Relaxed surfaces of GaHf6N3 (P21/m)

Miller indices refer to the conventional cell with roughly a = 10.1 Å, b = 3.2 Å, c = 10.1 Å, beta = 108.6°. A slab's termination, or an adsorbate's site, needn't be the most stable one. Unless it was free, the lattice is the bulk crystal's, which may come from another functional.

A (20-1) slab (4 Ga, 24 Hf and 12 N atoms), relaxed in RPBE:
40
Lattice="3.2304 0 0 0 19.6389 0 0 0 23.5344" pbc="T T F"
Ga 2.423 3.57 7.537
Hf 0.808 12.102 7.569
Hf 2.423 14.951 7.921
Hf 0.808 1.207 8.225
N 2.423 19.352 8.155
N 2.423 7.326 8.326
Hf 0.808 8.889 8.279
Hf 0.808 17.765 8.44
Hf 0.808 5.829 8.498
N 2.423 12.848 8.835
N 0.808 15.635 9.283
Hf 2.423 10.847 9.976
Hf 0.808 13.58 10.212
N 0.808 1.489 10.402
Hf 2.423 3.025 10.357
N 0.808 9.321 10.5
Hf 2.423 19.463 10.579
Hf 2.423 7.777 10.796
Hf 2.423 16.245 10.82
Ga 0.808 5.367 11.2
Ga 2.423 12.389 12.334
Hf 0.808 1.511 12.714
Hf 0.808 9.978 12.738
N 2.423 8.434 13.035
Hf 0.808 17.931 12.956
N 2.423 16.266 13.133
Hf 0.808 14.731 13.177
Hf 2.423 4.175 13.322
Hf 0.808 6.909 13.559
N 2.423 2.121 14.251
N 0.808 4.908 14.699
Hf 2.423 11.926 15.036
Hf 2.423 19.629 15.094
N 0.808 10.43 15.208
Hf 2.423 8.866 15.256
Hf 2.423 16.549 15.31
N 0.808 18.043 15.379
Hf 0.808 2.805 15.613
Hf 2.423 5.654 15.966
Ga 0.808 14.186 15.997

A (20-1) slab with N added as an adsorbate (8 Ga, 48 Hf and 25 N atoms), relaxed in RPBE with the first 44 atoms held:
81
Lattice="6.4609 0 0 0 19.6389 0 0 0 23.5344" pbc="T T F"
Ga 2.423 3.57 6.287
Ga 5.653 3.57 6.287
Hf 0.808 12.102 6.319
Hf 4.038 12.102 6.319
Hf 2.423 14.951 6.671
Hf 5.653 14.951 6.671
N 2.423 19.352 6.905
N 5.653 19.352 6.905
Hf 0.808 1.207 6.975
Hf 4.038 1.207 6.975
Hf 0.808 8.889 7.029
Hf 4.038 8.889 7.029
N 2.423 7.326 7.076
N 5.653 7.326 7.076
Hf 0.808 5.829 7.248
Hf 4.038 5.829 7.248
Hf 0.808 17.765 7.19
Hf 4.038 17.765 7.19
N 2.423 12.848 7.585
N 5.653 12.848 7.585
N 0.808 15.635 8.033
N 4.038 15.635 8.033
Hf 2.423 10.847 8.726
Hf 5.653 10.847 8.726
Hf 0.808 13.58 8.962
Hf 4.038 13.58 8.962
Hf 2.423 3.025 9.107
Hf 5.653 3.025 9.107
N 0.808 1.489 9.152
N 4.038 1.489 9.152
N 0.808 9.321 9.25
N 4.038 9.321 9.25
Hf 2.423 19.463 9.329
Hf 5.653 19.463 9.329
Hf 2.423 7.777 9.546
Hf 5.653 7.777 9.546
Hf 2.423 16.245 9.57
Hf 5.653 16.245 9.57
Ga 0.808 5.367 9.95
Ga 4.038 5.367 9.95
Ga 2.423 12.389 11.084
Ga 5.653 12.389 11.084
Hf 0.808 1.511 11.464
Hf 4.038 1.511 11.464
Hf 0.808 9.994 11.478
Hf 4.038 10 11.473
Hf 0.808 17.933 11.711
Hf 4.038 17.933 11.713
N 2.43 8.458 11.818
N 5.646 8.458 11.818
Hf 0.808 14.732 11.929
Hf 4.038 14.735 11.929
N 2.423 16.272 11.883
N 5.653 16.272 11.883
Hf 2.415 4.17 12.062
Hf 5.661 4.171 12.062
Hf 0.808 6.909 12.298
Hf 4.038 6.911 12.289
N 2.42 2.123 13.008
N 5.656 2.123 13.008
N 4.038 4.867 13.433
N 0.808 4.917 13.463
Hf 2.416 11.939 13.787
Hf 5.66 11.94 13.787
Hf 2.423 19.634 13.848
Hf 5.653 19.634 13.848
N 4.038 10.452 13.914
Hf 2.466 8.865 14.02
Hf 5.61 8.865 14.02
N 0.808 10.435 13.961
Hf 2.423 16.555 14.06
Hf 5.653 16.555 14.06
N 0.808 18.049 14.136
N 4.038 18.05 14.137
Hf 0.808 2.84 14.375
Hf 4.038 2.805 14.368
Hf 2.462 5.748 14.661
Hf 5.614 5.748 14.661
N 4.038 7.39 14.699
Ga 4.038 14.188 14.748
Ga 0.807 14.194 14.753

A (20-1) slab with H added as an adsorbate (8 Ga, 1 H, 48 Hf and 24 N atoms), relaxed in RPBE with the first 44 atoms held:
81
Lattice="6.4609 0 0 0 19.6389 0 0 0 23.5344" pbc="T T F"
Ga 2.423 3.57 6.287
Ga 5.653 3.57 6.287
Hf 0.808 12.102 6.319
Hf 4.038 12.102 6.319
Hf 2.423 14.951 6.671
Hf 5.653 14.951 6.671
N 2.423 19.352 6.905
N 5.653 19.352 6.905
Hf 0.808 1.207 6.975
Hf 4.038 1.207 6.975
Hf 0.808 8.889 7.029
Hf 4.038 8.889 7.029
N 2.423 7.326 7.076
N 5.653 7.326 7.076
Hf 0.808 5.829 7.248
Hf 4.038 5.829 7.248
Hf 0.808 17.765 7.19
Hf 4.038 17.765 7.19
N 2.423 12.848 7.585
N 5.653 12.848 7.585
N 0.808 15.635 8.033
N 4.038 15.635 8.033
Hf 2.423 10.847 8.726
Hf 5.653 10.847 8.726
Hf 0.808 13.58 8.962
Hf 4.038 13.58 8.962
Hf 2.423 3.025 9.107
Hf 5.653 3.025 9.107
N 0.808 1.489 9.152
N 4.038 1.489 9.152
N 0.808 9.321 9.25
N 4.038 9.321 9.25
Hf 2.423 19.463 9.329
Hf 5.653 19.463 9.329
Hf 2.423 7.777 9.546
Hf 5.653 7.777 9.546
Hf 2.423 16.245 9.57
Hf 5.653 16.245 9.57
Ga 0.808 5.367 9.95
Ga 4.038 5.367 9.95
Ga 2.423 12.389 11.084
Ga 5.653 12.389 11.084
Hf 0.808 1.511 11.464
Hf 4.038 1.511 11.464
Hf 0.808 9.983 11.486
Hf 4.038 9.982 11.487
Hf 4.038 17.927 11.694
Hf 0.808 17.956 11.729
N 2.423 8.441 11.782
N 5.653 8.441 11.782
Hf 0.808 14.736 11.923
Hf 4.038 14.731 11.925
N 2.418 16.284 11.887
N 5.658 16.284 11.887
Hf 2.418 4.177 12.073
Hf 5.658 4.177 12.073
Hf 0.808 6.915 12.309
Hf 4.038 6.909 12.309
N 2.418 2.112 13.021
N 5.658 2.112 13.021
N 0.808 4.945 13.449
N 4.038 4.92 13.445
Hf 2.423 11.929 13.789
Hf 5.653 11.929 13.789
Hf 2.424 0.005 13.891
Hf 5.652 0.005 13.891
Hf 2.423 8.875 14
Hf 5.653 8.875 14
N 0.808 10.434 13.964
N 4.038 10.435 13.959
Hf 2.425 16.554 14.056
Hf 5.651 16.554 14.056
N 0.808 18.02 14.141
N 4.038 18.059 14.108
Hf 0.808 2.839 14.351
Hf 4.038 2.839 14.363
Hf 2.424 5.665 14.713
Hf 5.652 5.665 14.713
Ga 0.808 14.186 14.74
Ga 4.038 14.191 14.751
H 0.808 0.899 14.971

A (20-1) slab with H added as an adsorbate (8 Ga, 1 H, 48 Hf and 24 N atoms), relaxed in RPBE with the first 44 atoms held:
81
Lattice="6.4609 0 0 0 19.6389 0 0 0 23.5344" pbc="T T F"
Ga 2.423 3.57 6.287
Ga 5.653 3.57 6.287
Hf 0.808 12.102 6.319
Hf 4.038 12.102 6.319
Hf 2.423 14.951 6.671
Hf 5.653 14.951 6.671
N 2.423 19.352 6.905
N 5.653 19.352 6.905
Hf 0.808 1.207 6.975
Hf 4.038 1.207 6.975
Hf 0.808 8.889 7.029
Hf 4.038 8.889 7.029
N 2.423 7.326 7.076
N 5.653 7.326 7.076
Hf 0.808 5.829 7.248
Hf 4.038 5.829 7.248
Hf 0.808 17.765 7.19
Hf 4.038 17.765 7.19
N 2.423 12.848 7.585
N 5.653 12.848 7.585
N 0.808 15.635 8.033
N 4.038 15.635 8.033
Hf 2.423 10.847 8.726
Hf 5.653 10.847 8.726
Hf 0.808 13.58 8.962
Hf 4.038 13.58 8.962
Hf 2.423 3.025 9.107
Hf 5.653 3.025 9.107
N 0.808 1.489 9.152
N 4.038 1.489 9.152
N 0.808 9.321 9.25
N 4.038 9.321 9.25
Hf 2.423 19.463 9.329
Hf 5.653 19.463 9.329
Hf 2.423 7.777 9.546
Hf 5.653 7.777 9.546
Hf 2.423 16.245 9.57
Hf 5.653 16.245 9.57
Ga 0.808 5.367 9.95
Ga 4.038 5.367 9.95
Ga 2.423 12.389 11.084
Ga 5.653 12.389 11.084
Hf 0.808 1.511 11.464
Hf 4.038 1.511 11.464
Hf 0.807 9.985 11.481
Hf 4.039 9.985 11.481
Hf 0.81 17.931 11.71
Hf 4.035 17.931 11.71
N 2.423 8.439 11.773
N 5.653 8.433 11.778
Hf 0.808 14.729 11.931
Hf 4.038 14.729 11.931
N 2.423 16.263 11.883
N 5.653 16.269 11.883
Hf 2.423 4.175 12.062
Hf 5.653 4.169 12.073
Hf 0.811 6.9 12.32
Hf 4.034 6.9 12.32
N 2.423 2.121 13.016
N 5.653 2.089 12.989
N 0.815 4.895 13.467
N 4.031 4.895 13.467
Hf 2.423 11.943 13.789
Hf 5.653 11.932 13.791
Hf 2.423 19.623 13.848
Hf 5.653 19.631 13.845
Hf 2.423 8.898 13.981
Hf 5.653 8.872 13.992
N 0.805 10.444 13.961
N 4.041 10.444 13.961
Hf 2.423 16.548 14.06
Hf 5.653 16.555 14.061
N 0.81 18.044 14.136
N 4.036 18.044 14.136
Hf 0.797 2.806 14.351
Hf 4.049 2.806 14.351
Hf 2.423 5.693 14.702
Hf 5.653 5.658 14.717
Ga 0.793 14.193 14.757
Ga 4.053 14.193 14.757
H 2.423 3.65 15.427

A (20-1) slab with H added as an adsorbate (8 Ga, 1 H, 48 Hf and 24 N atoms), relaxed in RPBE with the first 44 atoms held:
81
Lattice="6.4609 0 0 0 19.6389 0 0 0 23.5344" pbc="T T F"
Ga 2.423 3.57 6.287
Ga 5.653 3.57 6.287
Hf 0.808 12.102 6.319
Hf 4.038 12.102 6.319
Hf 2.423 14.951 6.671
Hf 5.653 14.951 6.671
N 2.423 19.352 6.905
N 5.653 19.352 6.905
Hf 0.808 1.207 6.975
Hf 4.038 1.207 6.975
Hf 0.808 8.889 7.029
Hf 4.038 8.889 7.029
N 2.423 7.326 7.076
N 5.653 7.326 7.076
Hf 0.808 5.829 7.248
Hf 4.038 5.829 7.248
Hf 0.808 17.765 7.19
Hf 4.038 17.765 7.19
N 2.423 12.848 7.585
N 5.653 12.848 7.585
N 0.808 15.635 8.033
N 4.038 15.635 8.033
Hf 2.423 10.847 8.726
Hf 5.653 10.847 8.726
Hf 0.808 13.58 8.962
Hf 4.038 13.58 8.962
Hf 2.423 3.025 9.107
Hf 5.653 3.025 9.107
N 0.808 1.489 9.152
N 4.038 1.489 9.152
N 0.808 9.321 9.25
N 4.038 9.321 9.25
Hf 2.423 19.463 9.329
Hf 5.653 19.463 9.329
Hf 2.423 7.777 9.546
Hf 5.653 7.777 9.546
Hf 2.423 16.245 9.57
Hf 5.653 16.245 9.57
Ga 0.808 5.367 9.95
Ga 4.038 5.367 9.95
Ga 2.423 12.389 11.084
Ga 5.653 12.389 11.084
Hf 0.808 1.511 11.464
Hf 4.038 1.511 11.464
Hf 0.808 9.983 11.478
Hf 4.038 9.977 11.467
Hf 0.808 17.929 11.709
Hf 4.038 17.93 11.709
N 2.419 8.429 11.776
N 5.657 8.429 11.776
Hf 0.808 14.729 11.929
Hf 4.038 14.73 11.93
N 2.422 16.269 11.884
N 5.654 16.269 11.884
Hf 2.422 4.179 12.08
Hf 5.654 4.179 12.08
Hf 0.808 6.904 12.339
Hf 4.038 6.89 12.334
N 2.424 2.125 13.005
N 5.652 2.125 13.005
N 0.808 4.891 13.473
N 4.038 4.894 13.456
Hf 2.422 11.942 13.786
Hf 5.654 11.942 13.786
Hf 2.421 19.626 13.845
Hf 5.655 19.626 13.845
N 0.808 10.448 13.943
Hf 2.428 8.888 13.971
Hf 5.648 8.888 13.971
N 4.038 10.45 13.958
Hf 2.423 16.549 14.06
Hf 5.653 16.549 14.06
N 0.808 18.043 14.132
N 4.038 18.045 14.136
Hf 0.808 2.754 14.359
Hf 4.038 2.829 14.371
Hf 2.386 5.656 14.754
Hf 5.69 5.656 14.754
Ga 0.808 14.192 14.757
Ga 4.038 14.193 14.756
H 0.808 5.702 16.033

A (20-1) slab with OH added as an adsorbate (8 Ga, 1 H, 48 Hf, 24 N and 1 O atoms), relaxed in RPBE with the first 44 atoms held:
82
Lattice="6.4609 0 0 0 19.6389 0 0 0 23.5344" pbc="T T F"
Ga 2.423 3.57 6.287
Ga 5.653 3.57 6.287
Hf 0.808 12.102 6.319
Hf 4.038 12.102 6.319
Hf 2.423 14.951 6.671
Hf 5.653 14.951 6.671
N 2.423 19.352 6.905
N 5.653 19.352 6.905
Hf 0.808 1.207 6.975
Hf 4.038 1.207 6.975
Hf 0.808 8.889 7.029
Hf 4.038 8.889 7.029
N 2.423 7.326 7.076
N 5.653 7.326 7.076
Hf 0.808 5.829 7.248
Hf 4.038 5.829 7.248
Hf 0.808 17.765 7.19
Hf 4.038 17.765 7.19
N 2.423 12.848 7.585
N 5.653 12.848 7.585
N 0.808 15.635 8.033
N 4.038 15.635 8.033
Hf 2.423 10.847 8.726
Hf 5.653 10.847 8.726
Hf 0.808 13.58 8.962
Hf 4.038 13.58 8.962
Hf 2.423 3.025 9.107
Hf 5.653 3.025 9.107
N 0.808 1.489 9.152
N 4.038 1.489 9.152
N 0.808 9.321 9.25
N 4.038 9.321 9.25
Hf 2.423 19.463 9.329
Hf 5.653 19.463 9.329
Hf 2.423 7.777 9.546
Hf 5.653 7.777 9.546
Hf 2.423 16.245 9.57
Hf 5.653 16.245 9.57
Ga 0.808 5.367 9.95
Ga 4.038 5.367 9.95
Ga 2.423 12.389 11.084
Ga 5.653 12.389 11.084
Hf 0.808 1.511 11.464
Hf 4.038 1.511 11.464
Hf 0.808 9.985 11.467
Hf 4.038 9.982 11.462
Hf 0.808 17.927 11.707
Hf 4.038 17.928 11.708
N 2.42 8.427 11.771
N 5.656 8.427 11.771
Hf 0.808 14.726 11.93
Hf 4.038 14.728 11.93
N 2.422 16.267 11.884
N 5.654 16.267 11.884
Hf 2.42 4.181 12.081
Hf 5.657 4.181 12.081
Hf 0.808 6.899 12.347
Hf 4.038 6.884 12.349
N 2.43 2.117 13.003
N 5.646 2.117 13.003
N 0.808 4.892 13.506
N 4.038 4.895 13.468
Hf 2.422 11.953 13.786
Hf 5.654 11.953 13.786
Hf 2.423 19.62 13.844
Hf 5.653 19.62 13.844
Hf 2.427 8.904 13.944
Hf 5.649 8.903 13.944
N 0.808 10.461 13.944
N 4.038 10.462 13.947
Hf 2.423 16.547 14.06
Hf 5.653 16.547 14.06
N 0.808 18.04 14.13
N 4.038 18.043 14.135
Hf 0.808 2.721 14.336
Hf 4.038 2.835 14.377
Hf 2.387 5.628 14.801
Hf 5.689 5.628 14.801
Ga 0.808 14.198 14.76
Ga 4.038 14.196 14.76
O 0.808 5.791 16.327
H 0.808 5.172 17.074

A (20-1) slab with S added as an adsorbate (8 Ga, 48 Hf, 24 N and 1 S atoms), relaxed in r2SCAN with the first 40 atoms held:
81
Lattice="6.3972 0 0 0 19.3905 0 0 0 23.438" pbc="T T F"
Ga 2.399 3.525 6.309
Ga 5.598 3.525 6.309
Hf 0.8 11.946 6.308
Hf 3.998 11.946 6.308
Hf 2.399 14.763 6.662
Hf 5.598 14.763 6.662
N 2.399 19.119 6.92
N 5.598 19.119 6.92
Hf 0.8 1.21 6.968
Hf 3.998 1.21 6.968
Hf 0.8 8.771 7.02
Hf 3.998 8.771 7.02
N 2.399 7.223 7.095
N 5.598 7.223 7.095
Hf 0.8 5.736 7.244
Hf 3.998 5.736 7.244
Hf 0.8 17.549 7.191
Hf 3.998 17.549 7.191
N 2.399 12.681 7.56
N 5.598 12.681 7.56
N 0.8 15.429 8.008
N 3.998 15.429 8.008
Hf 2.399 10.705 8.69
Hf 5.598 10.705 8.69
Hf 0.8 13.396 8.931
Hf 3.998 13.396 8.931
N 0.8 1.492 9.116
N 3.998 1.492 9.116
Hf 2.399 3.008 9.08
Hf 5.598 3.008 9.08
N 0.8 9.191 9.212
N 3.998 9.191 9.212
Hf 2.399 19.223 9.308
Hf 5.598 19.223 9.308
Hf 2.399 7.664 9.52
Hf 5.598 7.664 9.52
Hf 2.399 16.031 9.536
Hf 5.598 16.031 9.536
Ga 0.8 5.308 9.917
Ga 3.998 5.308 9.917
Ga 2.401 12.222 11.018
Ga 5.596 12.222 11.018
Hf 0.8 1.499 11.4
Hf 3.998 1.5 11.405
Hf 0.8 9.868 11.415
Hf 3.998 9.854 11.423
Hf 0.8 17.702 11.635
Hf 3.998 17.701 11.636
N 2.408 8.356 11.753
N 5.588 8.356 11.753
N 2.399 16.045 11.823
N 5.598 16.045 11.823
Hf 0.8 14.529 11.857
Hf 3.998 14.528 11.856
Hf 2.399 4.135 12.008
Hf 5.598 4.135 12.008
Hf 0.8 6.852 12.185
Hf 3.998 6.836 12.298
N 2.399 2.101 12.933
N 5.598 2.101 12.933
N 3.998 4.846 13.37
N 0.8 4.873 13.379
Hf 2.404 11.787 13.683
Hf 5.593 11.787 13.683
N 0.8 10.336 13.806
N 3.998 10.309 13.813
Hf 2.398 19.37 13.751
Hf 5.598 19.37 13.751
Hf 2.353 8.738 13.98
Hf 5.643 8.738 13.98
Hf 2.399 16.323 13.971
Hf 5.597 16.323 13.971
N 0.8 17.803 14.025
N 3.998 17.804 14.028
Hf 0.8 2.759 14.279
Hf 3.998 2.789 14.282
Hf 2.387 5.579 14.642
Hf 5.61 5.579 14.642
Ga 0.8 13.997 14.622
Ga 3.998 14.003 14.628
S 0.8 7.436 15.705

A (20-1) slab with S added as an adsorbate (8 Ga, 48 Hf, 24 N and 1 S atoms), relaxed in r2SCAN with the first 40 atoms held:
81
Lattice="6.3972 0 0 0 19.3905 0 0 0 23.438" pbc="T T F"
Ga 2.399 3.525 6.309
Ga 5.598 3.525 6.309
Hf 0.8 11.946 6.308
Hf 3.998 11.946 6.308
Hf 2.399 14.763 6.662
Hf 5.598 14.763 6.662
N 2.399 19.119 6.92
N 5.598 19.119 6.92
Hf 0.8 1.21 6.968
Hf 3.998 1.21 6.968
Hf 0.8 8.771 7.02
Hf 3.998 8.771 7.02
N 2.399 7.223 7.095
N 5.598 7.223 7.095
Hf 0.8 5.736 7.244
Hf 3.998 5.736 7.244
Hf 0.8 17.549 7.191
Hf 3.998 17.549 7.191
N 2.399 12.681 7.56
N 5.598 12.681 7.56
N 0.8 15.429 8.008
N 3.998 15.429 8.008
Hf 2.399 10.705 8.69
Hf 5.598 10.705 8.69
Hf 0.8 13.396 8.931
Hf 3.998 13.396 8.931
N 0.8 1.492 9.116
N 3.998 1.492 9.116
Hf 2.399 3.008 9.08
Hf 5.598 3.008 9.08
N 0.8 9.191 9.212
N 3.998 9.191 9.212
Hf 2.399 19.223 9.308
Hf 5.598 19.223 9.308
Hf 2.399 7.664 9.52
Hf 5.598 7.664 9.52
Hf 2.399 16.031 9.536
Hf 5.598 16.031 9.536
Ga 0.8 5.308 9.917
Ga 3.998 5.308 9.917
Ga 2.399 12.228 11.018
Ga 5.598 12.226 11.02
Hf 0.793 1.503 11.407
Hf 4.005 1.503 11.407
Hf 0.799 9.873 11.415
Hf 3.999 9.873 11.415
Hf 0.803 17.701 11.636
Hf 3.995 17.701 11.636
N 2.399 8.349 11.719
N 5.598 8.338 11.725
N 2.399 16.035 11.818
N 5.598 16.048 11.823
Hf 0.799 14.525 11.858
Hf 3.999 14.525 11.858
Hf 2.399 4.131 12.015
Hf 5.598 4.133 12.001
Hf 0.808 6.829 12.232
Hf 3.99 6.829 12.232
N 5.598 2.078 12.904
N 2.399 2.113 12.99
N 0.828 4.847 13.408
N 3.97 4.847 13.408
Hf 2.399 11.807 13.695
Hf 5.598 11.803 13.698
Hf 2.399 19.355 13.707
Hf 5.598 19.387 13.753
Hf 2.399 8.792 13.905
Hf 5.598 8.771 13.92
N 0.793 10.319 13.85
N 4.005 10.319 13.85
Hf 2.399 16.326 13.967
Hf 5.598 16.331 13.971
N 0.8 17.806 14.022
N 3.998 17.806 14.022
Hf 0.777 2.778 14.311
Hf 4.021 2.778 14.311
Hf 5.598 5.634 14.578
Ga 0.799 14.012 14.629
Ga 3.999 14.012 14.629
Hf 2.399 5.645 14.66
S 2.399 3.548 16.137

A (20-1) slab with Cl added as an adsorbate (1 Cl, 8 Ga, 48 Hf and 24 N atoms), relaxed in r2SCAN with the first 40 atoms held:
81
Lattice="6.3972 0 0 0 19.3905 0 0 0 23.438" pbc="T T F"
Ga 2.399 3.525 6.309
Ga 5.598 3.525 6.309
Hf 0.8 11.946 6.308
Hf 3.998 11.946 6.308
Hf 2.399 14.763 6.662
Hf 5.598 14.763 6.662
N 2.399 19.119 6.92
N 5.598 19.119 6.92
Hf 0.8 1.21 6.968
Hf 3.998 1.21 6.968
Hf 0.8 8.771 7.02
Hf 3.998 8.771 7.02
N 2.399 7.223 7.095
N 5.598 7.223 7.095
Hf 0.8 5.736 7.244
Hf 3.998 5.736 7.244
Hf 0.8 17.549 7.191
Hf 3.998 17.549 7.191
N 2.399 12.681 7.56
N 5.598 12.681 7.56
N 0.8 15.429 8.008
N 3.998 15.429 8.008
Hf 2.399 10.705 8.69
Hf 5.598 10.705 8.69
Hf 0.8 13.396 8.931
Hf 3.998 13.396 8.931
N 0.8 1.492 9.116
N 3.998 1.492 9.116
Hf 2.399 3.008 9.08
Hf 5.598 3.008 9.08
N 0.8 9.191 9.212
N 3.998 9.191 9.212
Hf 2.399 19.223 9.308
Hf 5.598 19.223 9.308
Hf 2.399 7.664 9.52
Hf 5.598 7.664 9.52
Hf 2.399 16.031 9.536
Hf 5.598 16.031 9.536
Ga 0.8 5.308 9.917
Ga 3.998 5.308 9.917
Ga 2.399 12.229 11.015
Ga 5.598 12.229 11.015
Hf 0.8 1.494 11.391
Hf 3.998 1.503 11.403
Hf 0.8 9.877 11.399
Hf 3.998 9.876 11.388
Hf 0.8 17.695 11.631
Hf 3.998 17.697 11.632
N 2.394 8.338 11.714
N 5.603 8.338 11.714
N 2.398 16.044 11.823
N 5.598 16.044 11.823
Hf 0.8 14.522 11.86
Hf 3.998 14.524 11.86
Hf 2.389 4.141 12.015
Hf 5.607 4.141 12.015
Hf 0.8 6.813 12.295
Hf 3.998 6.811 12.273
N 2.403 2.099 12.925
N 5.593 2.099 12.925
N 3.998 4.836 13.369
N 0.8 4.832 13.462
Hf 2.398 11.819 13.691
Hf 5.599 11.819 13.691
Hf 2.399 19.366 13.748
Hf 5.598 19.366 13.748
N 0.8 10.339 13.827
N 3.998 10.341 13.831
Hf 2.406 8.793 13.856
Hf 5.59 8.793 13.856
Hf 2.399 16.321 13.971
Hf 5.597 16.321 13.971
N 0.8 17.8 14.02
N 3.998 17.803 14.022
Hf 0.8 2.685 14.255
Hf 3.998 2.787 14.285
Ga 0.8 14.017 14.637
Ga 3.998 14.015 14.638
Hf 2.402 5.555 14.694
Hf 5.594 5.555 14.694
Cl 0.8 5.727 16.691

A (20-1) slab with Cl added as an adsorbate (1 Cl, 8 Ga, 48 Hf and 24 N atoms), relaxed in r2SCAN with the first 40 atoms held:
81
Lattice="6.3972 0 0 0 19.3905 0 0 0 23.438" pbc="T T F"
Ga 2.399 3.525 6.309
Ga 5.598 3.525 6.309
Hf 0.8 11.946 6.308
Hf 3.998 11.946 6.308
Hf 2.399 14.763 6.662
Hf 5.598 14.763 6.662
N 2.399 19.119 6.92
N 5.598 19.119 6.92
Hf 0.8 1.21 6.968
Hf 3.998 1.21 6.968
Hf 0.8 8.771 7.02
Hf 3.998 8.771 7.02
N 2.399 7.223 7.095
N 5.598 7.223 7.095
Hf 0.8 5.736 7.244
Hf 3.998 5.736 7.244
Hf 0.8 17.549 7.191
Hf 3.998 17.549 7.191
N 2.399 12.681 7.56
N 5.598 12.681 7.56
N 0.8 15.429 8.008
N 3.998 15.429 8.008
Hf 2.399 10.705 8.69
Hf 5.598 10.705 8.69
Hf 0.8 13.396 8.931
Hf 3.998 13.396 8.931
N 0.8 1.492 9.116
N 3.998 1.492 9.116
Hf 2.399 3.008 9.08
Hf 5.598 3.008 9.08
N 0.8 9.191 9.212
N 3.998 9.191 9.212
Hf 2.399 19.223 9.308
Hf 5.598 19.223 9.308
Hf 2.399 7.664 9.52
Hf 5.598 7.664 9.52
Hf 2.399 16.031 9.536
Hf 5.598 16.031 9.536
Ga 0.8 5.308 9.917
Ga 3.998 5.308 9.917
Ga 2.399 12.225 11.02
Ga 5.598 12.225 11.02
Hf 0.8 1.496 11.4
Hf 3.998 1.491 11.405
Hf 0.8 9.869 11.4
Hf 3.998 9.867 11.405
Hf 0.8 17.699 11.636
Hf 3.998 17.699 11.638
N 2.403 8.334 11.716
N 5.594 8.334 11.716
N 2.399 16.047 11.825
N 5.597 16.047 11.825
Hf 0.8 14.525 11.86
Hf 3.998 14.525 11.86
Hf 2.405 4.131 12.004
Hf 5.592 4.131 12.004
Hf 0.8 6.817 12.248
Hf 3.998 6.81 12.304
N 2.403 2.096 12.929
N 5.593 2.096 12.929
N 0.8 4.841 13.339
N 3.998 4.831 13.415
Hf 2.4 11.801 13.694
Hf 5.597 11.801 13.694
N 0.8 10.324 13.845
N 3.998 10.323 13.827
Hf 2.4 19.378 13.761
Hf 5.596 19.378 13.761
Hf 2.394 8.768 13.883
Hf 5.602 8.768 13.883
Hf 2.399 16.326 13.973
Hf 5.598 16.326 13.973
N 0.8 17.805 14.026
N 3.998 17.806 14.03
Hf 3.998 2.744 14.291
Hf 0.8 2.774 14.257
Ga 0.8 14.01 14.633
Ga 3.998 14.009 14.634
Hf 2.361 5.551 14.657
Hf 5.636 5.551 14.657
Cl 3.998 4.732 16.494

A (20-1) slab with Cl added as an adsorbate (1 Cl, 8 Ga, 48 Hf and 24 N atoms), relaxed in r2SCAN with the first 40 atoms held:
81
Lattice="6.3972 0 0 0 19.3905 0 0 0 23.438" pbc="T T F"
Ga 2.399 3.525 6.309
Ga 5.598 3.525 6.309
Hf 0.8 11.946 6.308
Hf 3.998 11.946 6.308
Hf 2.399 14.763 6.662
Hf 5.598 14.763 6.662
N 2.399 19.119 6.92
N 5.598 19.119 6.92
Hf 0.8 1.21 6.968
Hf 3.998 1.21 6.968
Hf 0.8 8.771 7.02
Hf 3.998 8.771 7.02
N 2.399 7.223 7.095
N 5.598 7.223 7.095
Hf 0.8 5.736 7.244
Hf 3.998 5.736 7.244
Hf 0.8 17.549 7.191
Hf 3.998 17.549 7.191
N 2.399 12.681 7.56
N 5.598 12.681 7.56
N 0.8 15.429 8.008
N 3.998 15.429 8.008
Hf 2.399 10.705 8.69
Hf 5.598 10.705 8.69
Hf 0.8 13.396 8.931
Hf 3.998 13.396 8.931
N 0.8 1.492 9.116
N 3.998 1.492 9.116
Hf 2.399 3.008 9.08
Hf 5.598 3.008 9.08
N 0.8 9.191 9.212
N 3.998 9.191 9.212
Hf 2.399 19.223 9.308
Hf 5.598 19.223 9.308
Hf 2.399 7.664 9.52
Hf 5.598 7.664 9.52
Hf 2.399 16.031 9.536
Hf 5.598 16.031 9.536
Ga 0.8 5.308 9.917
Ga 3.998 5.308 9.917
Ga 2.4 12.226 11.021
Ga 5.597 12.226 11.021
Hf 0.8 1.502 11.404
Hf 3.998 1.501 11.409
Hf 0.8 9.874 11.427
Hf 3.998 9.868 11.405
Hf 0.8 17.703 11.638
Hf 3.998 17.701 11.639
N 2.404 8.355 11.752
N 5.593 8.355 11.752
N 2.398 16.046 11.824
N 5.598 16.046 11.824
Hf 0.8 14.53 11.86
Hf 3.998 14.53 11.858
Hf 2.397 4.139 12.006
Hf 5.6 4.139 12.006
Hf 0.8 6.843 12.195
Hf 3.998 6.842 12.257
N 2.401 2.102 12.937
N 5.596 2.102 12.937
N 0.8 4.875 13.381
N 3.998 4.857 13.364
Hf 2.398 11.787 13.692
Hf 5.598 11.787 13.692
N 0.8 10.327 13.838
N 3.998 10.301 13.818
Hf 2.398 19.375 13.756
Hf 5.598 19.375 13.756
Hf 2.382 8.746 13.957
Hf 5.614 8.746 13.957
Hf 2.4 16.326 13.974
Hf 5.597 16.326 13.974
N 0.8 17.808 14.028
N 3.998 17.807 14.032
Hf 0.8 2.778 14.273
Hf 3.998 2.797 14.283
Hf 2.399 5.597 14.615
Hf 5.597 5.597 14.615
Ga 0.8 14.002 14.626
Ga 3.998 14.004 14.629
Cl 0.8 7.534 15.957
